Relaxed structures: P-3m1 SrMg2Sb2(0001) on P63mc CdS(10-10)

3 cells of SrMg2Sb2(0001) on 2 of CdS(10-10), with [01-10] along [1-21-3]; the film is strained by +1.7% and −4.4% in the plane and +1.1% along its normal. The learned potential PET-MAD placed the film on the substrate, for up to three pairs of terminations. DFT then relaxed up to 6 Å on each side of the interface, with the rest of the substrate held and the rest of the film rigid, and the same atoms of each slab alone.

The interface (24 Cd, 18 Mg, 24 S, 18 Sb and 9 Sr atoms), relaxed in r2SCAN+rVV10:
93
Lattice="4.1492 6.7608 0 -4.1492 6.7608 0 0 0 56" pbc="T T F"
S -2.075 4.019 6.588
S 2.075 4.019 6.588
Cd -2.071 6.305 7.34
Cd 2.078 6.305 7.34
Cd 0 3.365 7.829
Cd 0 10.125 7.829
S 0.002 0.775 7.977
S 0.002 7.536 7.977
S 0 4.176 10.294
S 0 10.937 10.294
Cd 0 6.713 10.396
Cd 0 13.474 10.396
Cd -2.075 3.383 11.52
Cd 2.075 3.383 11.52
S -2.075 7.603 11.52
S 2.075 7.603 11.52
S -2.075 4.223 13.916
S 2.075 4.223 13.916
Cd -2.075 6.763 13.916
Cd 2.075 6.763 13.916
S 0 0.842 15.114
Cd 0 3.383 15.114
S 0 7.603 15.114
Cd 0 10.144 15.114
Cd 0 0.003 17.509
S 0 4.223 17.509
Cd 0 6.764 17.509
S 0 10.984 17.509
Cd -2.075 3.383 18.707
Cd 2.075 3.383 18.707
S -2.075 7.603 18.707
S 2.075 7.603 18.707
S -2.075 4.223 21.103
S 2.075 4.223 21.103
Cd -2.075 6.763 21.103
Cd 2.075 6.763 21.103
S -0.01 0.872 22.221
S -0.02 7.64 22.233
Cd 0.003 3.415 22.333
Cd 0.01 10.174 22.352
Cd -4.053 6.68 24.548
Cd -0.37 6.82 24.606
S -0.028 4.29 24.722
S 0.407 10.934 24.797
S 1.946 7.145 25.566
S -2.272 8.108 25.583
Cd -1.681 2.824 25.94
Cd 2.259 3.972 25.851
Mg 1.423 6.713 27.942
Mg -2.674 8.581 27.961
Mg -2.789 4.559 28.165
Sb -1.38 11.091 28.715
Sb -1.277 2.243 28.795
Sb -1.205 6.578 29.082
Sr -4.039 6.648 30.919
Sr 0.111 8.902 30.916
Sr 0.16 4.366 30.963
Sb -2.615 4.385 32.96
Sb 1.534 6.639 32.96
Sb -2.615 8.893 32.96
Mg -1.187 2.132 33.876
Mg -1.187 6.639 33.876
Mg -1.187 11.146 33.876
Mg -2.651 4.384 35.865
Mg 1.499 6.638 35.865
Mg -2.651 8.891 35.865
Sb -1.224 2.131 36.782
Sb -1.224 6.638 36.782
Sb -1.224 11.145 36.782
Sr 0.155 4.384 38.825
Sr -3.994 6.638 38.825
Sr 0.155 8.891 38.825
Sb -2.615 4.385 40.868
Sb 1.534 6.639 40.868
Sb -2.615 8.893 40.868
Mg -1.187 2.132 41.783
Mg -1.187 6.639 41.783
Mg -1.187 11.146 41.783
Mg -2.651 4.384 43.773
Mg 1.499 6.638 43.773
Mg -2.651 8.891 43.773
Sb -1.224 2.131 44.69
Sb -1.224 6.638 44.69
Sb -1.224 11.145 44.69
Sr 0.188 4.382 46.709
Sr -3.962 6.636 46.709
Sr 0.188 8.889 46.709
Sb -2.587 4.382 48.839
Sb 1.562 6.636 48.839
Sb -2.587 8.889 48.839
Mg -1.153 2.131 49.438
Mg -1.153 6.638 49.438
Mg -1.153 11.145 49.438

The strained slab of P-3m1 SrMg2Sb2(0001) alone (18 Mg, 18 Sb and 9 Sr atoms), relaxed in r2SCAN+rVV10:
45
Lattice="4.1492 6.7608 0 -4.1492 6.7608 0 0 0 34.56" pbc="T T F"
Mg -2.684 4.379 6.666
Mg 1.465 6.634 6.665
Mg -2.684 8.885 6.665
Sb -1.248 2.125 7.273
Sb -1.247 6.632 7.273
Sb -1.249 11.139 7.273
Sr 0.131 4.376 9.399
Sr -4.018 6.63 9.398
Sr 0.13 8.884 9.397
Sb -2.605 4.377 11.417
Sb 1.544 6.63 11.417
Sb -2.605 8.884 11.417
Mg -1.177 2.123 12.333
Mg -1.177 6.63 12.333
Mg -1.177 11.137 12.333
Mg -2.64 4.375 14.322
Mg 1.509 6.629 14.322
Mg -2.64 8.883 14.322
Sb -1.214 2.122 15.239
Sb -1.214 6.629 15.239
Sb -1.214 11.136 15.239
Sr 0.166 4.375 17.282
Sr -3.984 6.629 17.282
Sr 0.166 8.883 17.282
Sb -2.605 4.377 19.325
Sb 1.544 6.63 19.325
Sb -2.605 8.884 19.325
Mg -1.177 2.123 20.241
Mg -1.177 6.63 20.241
Mg -1.177 11.137 20.241
Mg -2.64 4.375 22.23
Mg 1.509 6.629 22.23
Mg -2.64 8.883 22.23
Sb -1.214 2.122 23.147
Sb -1.214 6.629 23.147
Sb -1.214 11.136 23.147
Sr 0.198 4.374 25.166
Sr -3.951 6.627 25.166
Sr 0.198 8.881 25.166
Sb -2.576 4.374 27.296
Sb 1.573 6.627 27.296
Sb -2.576 8.881 27.296
Mg -1.142 2.123 27.895
Mg -1.142 6.63 27.895
Mg -1.142 11.137 27.895
